Relaxed point defects in Hf2N (P42/mnm)

Each is one defect in a periodic cell, named by the atoms that it adds and removes. Nearby atoms may have rearranged, and its site needn't be the most stable one. Unless it was free, the lattice is the bulk crystal's, which may come from another functional.

Lu in place of one Hf atom (Hf31LuN16), relaxed in r2SCAN:
48
Lattice="5.3247 5.3247 -6.4996 5.3247 -5.3247 -6.4996 -5.3247 -5.3247 -6.4996" pbc="T T T"
Hf 4.213 -4.252 -17.877
Hf 4.234 -4.238 -14.626
N 2.668 -2.663 -14.625
N 0.002 -5.331 -12.999
Hf 1.58 -3.759 -12.999
Hf 3.749 -1.573 -12.999
Hf 1.102 -6.402 -11.365
Hf -1.082 -4.233 -11.378
Hf 4.234 -4.238 -11.373
N 2.668 -2.663 -11.374
Hf 1.072 -1.112 -11.378
Hf 6.416 -1.082 -11.378
Hf 4.247 1.102 -11.365
Hf -1.566 -1.566 -9.759
N 0.007 0.007 -9.754
Hf -1.572 -6.897 -9.749
N 0.001 -5.323 -9.749
Hf 1.575 -3.75 -9.749
Hf 3.753 -1.572 -9.749
N 5.326 0.001 -9.749
Hf 1.578 1.578 -9.733
Hf 6.9 1.575 -9.749
N -2.645 -2.645 -8.154
Hf 1.092 -6.407 -8.121
Hf 4.213 -4.252 -8.121
Hf -1.078 -4.222 -8.134
N 2.661 -2.657 -8.125
Hf 1.087 -1.091 -8.126
Hf 6.427 -1.078 -8.134
Hf 4.242 1.092 -8.121
N 2.657 2.657 -8.124
N -0.006 -5.322 -6.5
Lu -3.759 -3.759 -6.5
Hf 1.565 -3.745 -6.5
Hf -1.565 -1.565 -6.5
Hf 3.752 -1.576 -6.5
N 0.004 0.004 -6.5
Hf 1.569 1.569 -6.5
Hf 3.734 3.734 -6.5
N 5.286 5.286 -6.5
N 2.661 -2.657 -4.874
Hf 1.087 -1.091 -4.873
N 2.657 2.657 -4.875
N -2.645 -2.645 -4.845
Hf 1.578 1.578 -3.266
Hf -1.566 -1.566 -3.24
N 0.007 0.007 -3.245
Hf 1.072 -1.112 -1.622

One Hf vacancy (Hf31N16), relaxed in r2SCAN:
47
Lattice="5.3247 5.3247 -6.4996 5.3247 -5.3247 -6.4996 -5.3247 -5.3247 -6.4996" pbc="T T T"
Hf 4.261 -4.204 -17.936
Hf 4.239 -4.259 -14.629
N 2.672 -2.692 -14.628
N 0.003 -5.382 -12.997
Hf 1.587 -3.787 -12.997
Hf 3.794 -1.644 -12.997
Hf 1.094 -6.466 -11.362
Hf 4.239 -4.259 -11.366
Hf -1.065 -4.234 -11.37
N 2.672 -2.692 -11.367
Hf 1.124 -1.065 -11.436
Hf 6.418 -1.066 -11.37
Hf 4.185 1.091 -11.362
Hf -1.532 -1.535 -9.797
N 0.061 0.059 -9.814
Hf -1.574 -6.901 -9.748
N 0.001 -5.326 -9.747
Hf 1.575 -3.751 -9.748
Hf 3.751 -1.577 -9.748
N 5.326 -0.001 -9.748
Hf 1.619 1.618 -9.699
Hf 6.9 1.573 -9.748
N -2.649 -2.651 -8.169
Hf 1.094 -6.391 -8.125
Hf -1.14 -4.234 -8.133
Hf 4.261 -4.204 -8.059
N 2.635 -2.655 -8.129
Hf 1.068 -1.087 -8.129
Hf 6.418 -1.142 -8.133
Hf 4.26 1.09 -8.125
N 2.676 2.674 -8.099
N -5.301 -5.303 -6.498
N -0.054 -5.324 -6.498
Hf 1.539 -3.739 -6.498
Hf -1.609 -1.612 -6.498
Hf 3.684 -1.534 -6.498
N -0.009 -0.011 -6.498
Hf 1.569 1.568 -6.498
Hf 3.752 3.748 -6.498
N 2.635 -2.655 -4.867
Hf 1.068 -1.087 -4.866
N 2.676 2.674 -4.896
N -2.649 -2.652 -4.827
Hf 1.619 1.618 -3.297
Hf -1.532 -1.535 -3.199
N 0.061 0.059 -3.181
Hf 1.124 -1.065 -1.559
